Relaxed structures: Pnna GeAsSe(001) on Ia-3 Lu2O3(100)

2 cells of GeAsSe(001) on 1 of Lu2O3(100), with [100] along [001]; the film is strained by +0.6% and +0.5% in the plane and −0.3% along its normal. The learned potential PET-MAD placed the film on the substrate, for up to three pairs of terminations. DFT then relaxed up to 6 Å on each side of the interface, with the rest of the substrate held and the rest of the film rigid, and the same atoms of each slab alone.

The interface (32 As, 32 Ge, 64 Lu, 96 O and 32 Se atoms), relaxed in r2SCAN+rVV10:
256
Lattice="10.2395 0 0 0 10.2395 0 0 0 60.48" pbc="T T F"
O 6.517 3.846 7.857
O 8.832 6.405 7.855
Lu 7.676 5.127 8.997
Lu 5.659 2.553 9.091
Lu 9.704 7.688 9.093
Lu 2.559 0.004 9.483
O 3.798 1.747 9.878
O 1.325 8.504 9.878
O 6.299 6.54 10.148
O 6.686 1.093 10.167
O 9.054 3.707 10.151
O 8.674 9.147 10.165
O 1.27 1.055 10.658
O 6.228 3.75 10.696
O 9.127 6.491 10.694
O 3.849 9.192 10.658
Lu 7.818 2.479 11.39
Lu 7.538 7.766 11.388
Lu 5.226 0.359 11.499
Lu 10.132 9.886 11.499
Lu 2.593 2.447 11.584
Lu 9.99 4.841 11.616
Lu 5.369 5.402 11.616
Lu 2.527 7.798 11.585
O 3.978 3.891 12.535
O 1.143 6.353 12.535
O 9.189 1.201 12.581
O 6.17 9.043 12.581
O 1.203 3.571 12.831
O 3.92 6.671 12.83
O 3.575 1.12 12.864
O 8.62 3.979 12.945
O 6.742 6.266 12.944
O 1.545 9.122 12.864
O 6.389 1.565 13.011
O 8.974 8.679 13.011
Lu 2.561 5.123 13.722
Lu 7.679 0.001 13.793
Lu 4.814 2.562 14.102
Lu 9.9 2.554 14.11
Lu 0.304 7.681 14.102
Lu 5.458 7.688 14.109
Lu 2.559 0 14.457
Lu 7.678 5.121 14.497
O 1.23 1.562 15.245
O 6.349 3.558 15.245
O 9.01 6.682 15.245
O 3.89 8.678 15.245
O 8.678 1.11 15.365
O 3.558 4.01 15.365
O 1.562 6.229 15.365
O 6.682 9.13 15.365
O 4.01 1.23 15.697
O 9.13 3.89 15.697
O 6.229 6.349 15.697
O 1.11 9.01 15.697
Lu 0 0.339 16.695
Lu 2.56 2.56 16.695
Lu 7.68 2.56 16.695
Lu 5.12 4.78 16.695
Lu 0 5.459 16.695
Lu 2.56 7.68 16.695
Lu 7.68 7.68 16.695
Lu 5.12 9.9 16.695
O 6.229 1.23 17.693
O 1.11 3.89 17.693
O 4.01 6.349 17.693
O 9.13 9.01 17.693
O 1.562 1.11 18.025
O 6.682 4.01 18.025
O 8.678 6.229 18.025
O 3.558 9.13 18.025
O 9.01 1.562 18.145
O 3.89 3.558 18.145
O 1.23 6.682 18.145
O 6.349 8.678 18.145
Lu 7.68 0 18.915
Lu 2.56 5.12 18.915
Lu 0.339 2.56 19.255
Lu 5.459 2.56 19.255
Lu 4.78 7.68 19.255
Lu 9.9 7.68 19.255
Lu 2.56 0 19.594
Lu 7.68 5.12 19.594
O 3.89 1.562 20.365
O 9.01 3.558 20.365
O 6.349 6.682 20.364
O 1.23 8.678 20.365
O 6.682 1.11 20.485
O 1.562 4.01 20.485
O 3.558 6.229 20.485
O 8.678 9.13 20.485
O 1.11 1.23 20.817
O 6.229 3.89 20.817
O 9.13 6.349 20.817
O 4.01 9.01 20.817
Lu 5.12 0.339 21.815
Lu 2.56 2.56 21.815
Lu 7.68 2.56 21.815
Lu 0 4.78 21.815
Lu 5.12 5.459 21.815
Lu 2.56 7.68 21.815
Lu 7.68 7.68 21.815
Lu 0 9.9 21.815
O 9.13 1.23 22.813
O 4.01 3.89 22.813
O 1.11 6.349 22.813
O 6.229 9.01 22.813
O 3.558 1.11 23.145
O 8.678 4.01 23.145
O 6.682 6.229 23.145
O 1.562 9.13 23.145
O 6.349 1.562 23.265
O 1.23 3.558 23.265
O 3.89 6.682 23.265
O 9.01 8.678 23.265
Lu 7.68 0 24.014
Lu 2.56 5.12 23.973
Lu 4.775 2.551 24.384
Lu 9.921 2.557 24.376
Lu 0.345 7.69 24.384
Lu 5.437 7.683 24.376
Lu 2.559 0.001 24.714
Lu 7.679 5.121 24.783
O 1.237 1.559 25.465
O 3.504 3.999 25.527
O 1.616 6.243 25.526
O 3.881 8.683 25.463
O 8.689 1.108 25.586
O 6.669 9.133 25.586
O 6.323 3.584 25.666
O 9.034 6.66 25.667
O 4.029 1.227 25.907
O 1.088 9.015 25.907
O 9.114 3.879 25.953
O 6.244 6.363 25.954
Lu 4.883 4.834 26.846
Lu 0.235 5.41 26.845
Lu 7.731 2.402 26.883
Lu 7.626 7.841 26.885
Lu 0.053 0.32 26.966
Lu 2.619 2.496 27.018
Lu 2.499 7.746 27.015
Lu 5.065 9.923 26.963
O 6.417 1.075 27.819
O 8.938 9.17 27.822
O 1.106 3.83 27.964
O 4.013 6.416 27.966
O 1.523 1.136 28.227
O 3.877 3.689 28.23
O 1.241 6.555 28.229
O 3.59 9.112 28.222
O 9.002 1.652 28.461
O 6.351 8.594 28.46
Lu 7.677 0.003 29.071
Lu 2.559 5.123 29.215
Lu 0.502 2.427 29.434
Lu 4.609 7.825 29.434
O 1.76 3.697 30.646
O 3.341 6.565 30.644
Se 4.761 3.401 31.31
Se 0.338 6.879 31.307
Se 8.935 3.684 31.507
Se 6.405 6.591 31.515
As 1.596 0.736 31.675
As 3.505 9.533 31.67
As 6.777 0.845 31.946
As 8.561 9.432 31.95
Ge 2.542 2.982 32.109
Ge 2.559 7.286 32.101
Ge 10.101 5.25 32.946
Ge 5.237 5.027 32.953
Ge 7.852 2.55 33.319
Ge 7.487 7.728 33.325
Ge 4.947 0.128 33.51
Ge 0.153 10.144 33.515
As 1.774 4.181 34.102
As 3.32 6.096 34.103
Se 4.1 1.833 34.722
As 6.769 4.255 34.715
As 8.572 6.018 34.714
Se 0.991 8.439 34.73
Se 9.454 1.667 34.812
Se 5.884 8.612 34.817
Se 1.622 1.593 37.366
Se 6.742 1.593 37.366
Se 3.471 8.684 37.363
Se 8.591 8.684 37.363
As 4.235 4.256 37.601
As 9.355 4.256 37.601
As 0.858 6.015 37.593
As 5.978 6.015 37.593
Ge 2.552 0.021 38.859
Ge 7.672 0.021 38.859
Ge 0.236 2.579 39.025
Ge 5.356 2.579 39.025
Ge 4.866 7.704 39.017
Ge 9.986 7.704 39.017
Ge 2.548 5.147 39.182
Ge 7.668 5.147 39.182
As 4.242 0.909 40.454
As 9.362 0.909 40.454
As 0.853 9.38 40.456
As 5.973 9.38 40.456
Se 1.667 3.547 40.672
Se 6.787 3.547 40.672
Se 3.43 6.748 40.671
Se 8.55 6.748 40.671
Se 4.224 3.548 43.273
Se 9.344 3.548 43.273
Se 0.874 6.751 43.275
Se 5.993 6.751 43.275
As 1.677 0.911 43.486
As 6.797 0.911 43.486
As 3.413 9.382 43.482
As 8.532 9.382 43.482
Ge 5.115 5.145 44.761
Ge 10.235 5.145 44.761
Ge 2.793 2.577 44.921
Ge 7.913 2.577 44.921
Ge 2.31 7.711 44.927
Ge 7.429 7.711 44.927
Ge 5.107 0.023 45.08
Ge 10.226 0.023 45.08
As 1.679 4.261 46.347
As 6.799 4.261 46.347
As 3.421 6.019 46.345
As 8.54 6.019 46.345
Se 4.183 1.592 46.578
Se 9.302 1.592 46.578
Se 0.917 8.694 46.581
Se 6.036 8.694 46.581
Se 1.648 1.634 49.19
Se 6.768 1.634 49.19
Se 3.441 8.645 49.18
Se 8.56 8.645 49.18
As 4.229 4.254 49.465
As 9.349 4.254 49.465
As 0.849 6.011 49.457
As 5.969 6.011 49.457
Ge 2.547 0.018 50.651
Ge 7.666 0.018 50.651
Ge 4.856 7.705 50.85
Ge 9.976 7.705 50.85
Ge 0.234 2.573 50.863
Ge 5.353 2.573 50.863
Ge 2.54 5.14 51.049
Ge 7.659 5.14 51.049
As 0.861 9.389 52.25
As 5.98 9.389 52.25
As 4.236 0.88 52.254
As 9.356 0.88 52.254
Se 1.623 3.555 52.534
Se 6.743 3.555 52.534
Se 3.469 6.729 52.524
Se 8.588 6.729 52.524

The strained slab of Pnna GeAsSe(001) alone (32 As, 32 Ge and 32 Se atoms), relaxed in r2SCAN+rVV10:
96
Lattice="10.2395 0 0 0 10.2395 0 0 0 34.56" pbc="T T F"
Se 4.183 3.571 6.726
Se 9.304 3.57 6.727
Se 0.904 6.777 6.726
Se 6.023 6.776 6.726
As 1.669 0.919 7.002
As 6.789 0.92 7.001
As 3.418 9.429 7
As 8.537 9.428 6.999
Ge 5.103 5.174 8.195
Ge 10.223 5.174 8.195
Ge 2.78 2.611 8.394
Ge 7.899 2.611 8.394
Ge 2.307 7.738 8.393
Ge 7.427 7.737 8.393
Ge 5.104 0.054 8.601
Ge 10.222 0.053 8.6
As 1.671 4.304 9.793
As 6.79 4.304 9.793
As 3.416 6.046 9.794
As 8.536 6.045 9.793
Se 4.193 1.667 10.063
Se 9.313 1.667 10.063
Se 0.893 8.68 10.063
Se 6.013 8.679 10.062
Se 1.615 1.627 12.672
Se 6.735 1.627 12.672
Se 3.464 8.718 12.668
Se 8.583 8.718 12.668
As 4.228 4.29 12.907
As 9.348 4.29 12.907
As 0.851 6.048 12.899
As 5.97 6.048 12.899
Ge 2.545 0.055 14.165
Ge 7.664 0.055 14.165
Ge 0.229 2.613 14.33
Ge 5.348 2.613 14.33
Ge 4.859 7.737 14.322
Ge 9.978 7.737 14.322
Ge 2.541 5.18 14.488
Ge 7.66 5.18 14.488
As 4.235 0.943 15.76
As 9.355 0.943 15.76
As 0.846 9.414 15.762
As 5.966 9.414 15.762
Se 1.66 3.581 15.978
Se 6.78 3.581 15.978
Se 3.423 6.782 15.977
Se 8.543 6.782 15.977
Se 4.217 3.582 18.579
Se 9.337 3.582 18.579
Se 0.866 6.784 18.58
Se 5.986 6.784 18.58
As 1.67 0.945 18.792
As 6.79 0.945 18.792
As 3.405 9.415 18.788
As 8.525 9.415 18.788
Ge 5.108 5.179 20.067
Ge 10.227 5.179 20.067
Ge 2.786 2.611 20.227
Ge 7.906 2.611 20.227
Ge 2.302 7.745 20.233
Ge 7.422 7.745 20.233
Ge 5.099 0.057 20.386
Ge 10.219 0.057 20.386
As 1.672 4.294 21.652
As 6.791 4.294 21.652
As 3.413 6.053 21.651
As 8.533 6.053 21.651
Se 4.175 1.626 21.883
Se 9.295 1.626 21.883
Se 0.909 8.727 21.887
Se 6.029 8.727 21.887
Se 1.641 1.667 24.495
Se 6.76 1.667 24.495
Se 3.433 8.679 24.485
Se 8.553 8.679 24.485
As 4.222 4.288 24.77
As 9.342 4.288 24.77
As 0.842 6.045 24.762
As 5.961 6.045 24.762
Ge 2.539 0.051 25.957
Ge 7.659 0.051 25.957
Ge 0.226 2.607 26.169
Ge 5.346 2.607 26.169
Ge 4.848 7.739 26.155
Ge 9.968 7.739 26.155
Ge 2.532 5.174 26.354
Ge 7.652 5.174 26.354
As 4.229 0.914 27.559
As 9.348 0.914 27.559
As 0.853 9.423 27.556
As 5.973 9.423 27.556
Se 1.616 3.589 27.84
Se 6.736 3.589 27.84
Se 3.461 6.763 27.829
Se 8.581 6.763 27.829

The interface (32 As, 32 Ge, 64 Lu, 96 O and 32 Se atoms), relaxed in r2SCAN+rVV10:
256
Lattice="10.2395 0 0 0 10.2395 0 0 0 57.6" pbc="T T F"
O 8.641 6.395 6.506
Lu 4.771 7.437 7.712
Lu 9.754 7.615 7.714
Lu 2.535 0.127 8.049
Lu 7.916 5.096 7.963
O 1.357 8.552 8.444
O 3.85 1.578 8.683
O 9.248 3.618 8.721
O 6.37 6.756 8.663
O 3.634 6.191 8.771
O 4.071 9.027 8.807
O 8.786 9.011 8.797
O 6.956 0.855 8.935
O 1.242 1.13 9.243
O 6.459 3.995 9.151
O 9.104 6.34 9.279
Lu 5.287 0.431 9.937
Lu 7.758 2.461 9.896
Lu 5.215 5.334 10.125
Lu 2.547 7.615 10.111
Lu 10.178 9.929 10.116
Lu 2.668 2.428 10.208
Lu 7.63 7.798 10.151
Lu 10.121 4.731 10.262
O 1.131 6.339 11.117
O 9.194 1.216 11.201
O 4.031 3.875 11.169
O 6.14 9.032 11.164
O 1.57 9.105 11.424
O 3.576 1.097 11.5
O 1.256 3.55 11.495
O 8.688 4.011 11.545
O 6.685 6.244 11.484
O 6.373 1.624 11.571
O 3.877 6.683 11.587
O 8.98 8.693 11.636
Lu 7.64 0.053 12.366
Lu 2.584 5.116 12.377
Lu 4.822 2.536 12.717
Lu 9.899 2.548 12.725
Lu 0.331 7.689 12.709
Lu 5.445 7.681 12.708
Lu 2.564 10.225 13.044
Lu 7.667 5.125 13.064
O 1.23 1.562 13.85
O 6.349 3.558 13.85
O 9.01 6.682 13.85
O 3.89 8.678 13.85
O 8.678 1.11 13.97
O 3.558 4.01 13.97
O 1.562 6.229 13.97
O 6.682 9.13 13.97
O 4.01 1.23 14.302
O 9.13 3.89 14.302
O 6.229 6.349 14.302
O 1.11 9.01 14.302
Lu 0 0.339 15.3
Lu 2.56 2.56 15.3
Lu 7.68 2.56 15.3
Lu 5.12 4.78 15.3
Lu 0 5.459 15.3
Lu 2.56 7.68 15.3
Lu 7.68 7.68 15.3
Lu 5.12 9.9 15.3
O 6.229 1.23 16.298
O 1.11 3.89 16.298
O 4.01 6.349 16.298
O 9.13 9.01 16.298
O 1.562 1.11 16.63
O 6.682 4.01 16.63
O 8.678 6.229 16.63
O 3.558 9.13 16.63
O 9.01 1.562 16.75
O 3.89 3.558 16.75
O 1.23 6.682 16.75
O 6.349 8.678 16.75
Lu 7.68 0 17.52
Lu 2.56 5.12 17.52
Lu 0.339 2.56 17.86
Lu 5.459 2.56 17.86
Lu 4.78 7.68 17.86
Lu 9.9 7.68 17.86
Lu 2.56 0 18.199
Lu 7.68 5.12 18.199
O 3.89 1.562 18.97
O 9.01 3.558 18.97
O 6.349 6.682 18.97
O 1.23 8.678 18.97
O 6.682 1.11 19.09
O 1.562 4.01 19.09
O 3.558 6.229 19.09
O 8.678 9.13 19.09
O 1.11 1.23 19.422
O 6.229 3.89 19.422
O 9.13 6.349 19.422
O 4.01 9.01 19.422
Lu 5.12 0.339 20.42
Lu 2.56 2.56 20.42
Lu 7.68 2.56 20.42
Lu 0 4.78 20.42
Lu 5.12 5.459 20.42
Lu 2.56 7.68 20.42
Lu 7.68 7.68 20.42
Lu 0 9.9 20.42
O 9.13 1.23 21.418
O 4.01 3.89 21.418
O 1.11 6.349 21.418
O 6.229 9.01 21.418
O 3.558 1.11 21.75
O 8.678 4.01 21.75
O 6.682 6.229 21.75
O 1.562 9.13 21.75
O 6.349 1.562 21.87
O 1.23 3.558 21.87
O 3.89 6.682 21.87
O 9.01 8.678 21.87
Lu 7.669 0.009 22.638
Lu 2.572 5.118 22.625
Lu 4.781 2.551 22.975
Lu 9.904 2.555 22.97
Lu 0.349 7.701 22.979
Lu 5.424 7.7 22.983
Lu 7.672 5.137 23.324
Lu 2.597 10.196 23.327
O 1.252 1.54 24.043
O 6.352 3.58 24.069
O 1.563 6.239 24.143
O 3.883 8.645 24.134
O 8.664 1.139 24.221
O 3.545 3.98 24.203
O 9 6.688 24.225
O 6.66 9.143 24.197
O 4.075 1.21 24.537
O 6.226 6.368 24.526
O 1.082 9.026 24.5
O 9.12 3.896 24.562
Lu 0.14 5.488 25.394
Lu 0.029 0.325 25.512
Lu 2.6 2.449 25.5
Lu 7.668 2.594 25.502
Lu 5.066 4.862 25.499
Lu 7.575 7.829 25.482
Lu 2.516 7.808 25.736
Lu 4.991 9.83 25.729
O 1.161 3.896 26.44
O 3.801 6.225 26.438
O 9.001 9.13 26.401
O 6.247 1.22 26.724
O 1.411 1.252 26.836
O 6.609 4.027 26.829
O 3.367 9.322 26.798
O 1.066 6.59 26.922
O 3.847 3.45 27.017
O 6.421 8.706 27.012
O 8.934 1.686 27.081
Lu 2.457 5.164 27.585
Lu 7.741 10.145 27.63
Lu 0.383 2.592 27.893
Lu 5.527 2.762 27.914
O 1.25 4.205 29.194
Se 8.477 4.481 29.651
As 1.216 7.366 29.824
Se 2.173 1.145 29.889
Se 4.167 4.378 30.034
Se 6.935 1.327 30.131
As 9.59 8.924 30.13
As 6.295 7.182 30.158
As 4.56 8.915 30.152
Ge 0.428 5.088 30.491
Ge 2.966 2.819 31.429
Ge 0.564 0.34 31.494
Ge 7.968 3.061 31.468
Ge 2.787 7.987 31.669
Ge 5.581 0.198 31.813
Ge 5.357 5.563 31.755
Ge 8.044 7.861 31.806
As 1.149 4.013 32.612
As 9.795 2.157 32.837
As 4.565 2.021 33.125
Se 8.873 6.144 33.062
As 6.354 3.81 33.161
Se 3.679 6.403 33.197
Se 1.872 9.57 33.192
Se 7.2 9.552 33.28
Se 1.223 6.493 35.812
Se 6.343 6.493 35.812
Se 4.494 9.642 35.815
Se 9.614 9.642 35.815
As 3.73 3.824 36.042
As 8.849 3.824 36.042
As 1.987 2.066 36.05
As 7.107 2.066 36.05
Ge 0.304 8.07 37.308
Ge 5.424 8.07 37.308
Ge 3.107 0.389 37.474
Ge 8.227 0.389 37.474
Ge 2.618 5.513 37.466
Ge 7.738 5.513 37.466
Ge 0.3 2.956 37.631
Ge 5.42 2.956 37.631
As 3.725 7.189 38.905
As 8.845 7.189 38.905
As 1.994 8.958 38.903
As 7.114 8.958 38.903
Se 4.539 1.357 39.121
Se 9.659 1.357 39.121
Se 1.182 4.558 39.12
Se 6.302 4.558 39.12
Se 1.976 1.357 41.722
Se 7.096 1.357 41.722
Se 3.745 4.56 41.724
Se 8.865 4.56 41.724
As 1.164 7.191 41.931
As 6.284 7.191 41.931
As 4.549 8.96 41.935
As 9.669 8.96 41.935
Ge 2.867 2.954 43.21
Ge 7.987 2.954 43.21
Ge 0.545 0.387 43.37
Ge 5.665 0.387 43.37
Ge 0.062 5.521 43.376
Ge 5.181 5.521 43.376
Ge 2.859 8.072 43.529
Ge 7.978 8.072 43.529
As 4.551 2.07 44.796
As 9.67 2.07 44.796
As 1.173 3.829 44.794
As 6.293 3.829 44.794
Se 3.788 6.503 45.03
Se 8.908 6.503 45.03
Se 1.935 9.641 45.026
Se 7.054 9.641 45.026
Se 1.192 6.455 47.629
Se 6.312 6.455 47.629
Se 4.519 9.682 47.639
Se 9.639 9.682 47.639
As 1.981 2.063 47.914
As 7.101 2.063 47.914
As 3.721 3.82 47.906
As 8.84 3.82 47.906
Ge 0.298 8.066 49.1
Ge 5.418 8.066 49.1
Ge 3.105 0.383 49.312
Ge 8.225 0.383 49.312
Ge 2.608 5.514 49.299
Ge 7.727 5.514 49.299
Ge 0.291 2.949 49.498
Ge 5.411 2.949 49.498
As 3.732 7.199 50.699
As 8.852 7.199 50.699
As 1.988 8.929 50.703
As 7.108 8.929 50.703
Se 4.495 1.365 50.983
Se 9.614 1.365 50.983
Se 1.22 4.539 50.973
Se 6.34 4.539 50.973
